Relaxed surfaces of TbP (Fm-3m)

Miller indices refer to the conventional cell with roughly a = 5.7 Å. A slab's termination, or an adsorbate's site, needn't be the most stable one. Unless it was free, the lattice is the bulk crystal's, which may come from another functional.

A (100) slab with N added as an adsorbate (1 N, 6 P and 6 Tb atoms), relaxed in RPBE with the first 8 atoms held:
13
Lattice="4.0635 4.0635 0 -4.0635 4.0635 0 0 0 21.1267" pbc="T T F"
P -2.032 2.032 6.407
P 2.032 2.032 6.407
Tb 0 0 6.539
Tb 0 4.064 6.539
P 0 0 9.313
Tb -2.032 2.032 9.313
Tb 2.032 2.032 9.313
P 0 4.064 9.313
P 1.881 6.095 12.132
Tb 0.042 0.118 12.165
Tb 0.042 3.946 12.165
P -1.872 6.095 12.278
N 0.765 2.032 13.187

A (100) slab with OH added as an adsorbate (1 H, 1 O, 6 P and 6 Tb atoms), relaxed in RPBE with the first 8 atoms held:
14
Lattice="4.0635 4.0635 0 -4.0635 4.0635 0 0 0 21.1267" pbc="T T F"
P -2.032 2.032 6.407
P 2.032 2.032 6.407
Tb 0 0 6.539
Tb 0 4.064 6.539
P 0 0 9.313
Tb -2.032 2.032 9.313
Tb 2.032 2.032 9.313
P 0 4.064 9.313
P -2.032 2.032 12.144
P 2.032 2.032 12.144
Tb 0 4.064 12.113
Tb 0 0.001 12.581
O 0 0.01 14.622
H 0 0.056 15.583

A (100) slab with OH added as an adsorbate (1 H, 1 O, 6 P and 6 Tb atoms), relaxed in RPBE with the first 8 atoms held:
14
Lattice="4.0635 4.0635 0 -4.0635 4.0635 0 0 0 21.1267" pbc="T T F"
P -2.032 2.032 6.407
P 2.032 2.032 6.407
Tb 0 0 6.539
Tb 0 4.064 6.539
P 0 0 9.313
Tb -2.032 2.032 9.313
Tb 2.032 2.032 9.313
P 0 4.064 9.313
P -1.749 6.095 12.085
P 1.738 6.095 12.088
Tb -0.003 0.215 12.229
Tb -0.003 3.849 12.229
O -0.02 2.03 13.793
H -0.877 2.032 14.259

A (100) slab (6 P and 6 Tb atoms), relaxed in RPBE with the first 8 atoms held:
12
Lattice="4.0635 4.0635 0 -4.0635 4.0635 0 0 0 21.1267" pbc="T T F"
P -2.032 2.032 6.407
P 2.032 2.032 6.407
Tb 0 0 6.539
Tb 0 4.064 6.539
P 0 0 9.313
Tb -2.032 2.032 9.313
Tb 2.032 2.032 9.313
P 0 4.064 9.313
Tb 0 0 12.084
Tb 0 4.063 12.085
P -2.032 2.032 12.213
P 2.032 2.032 12.213
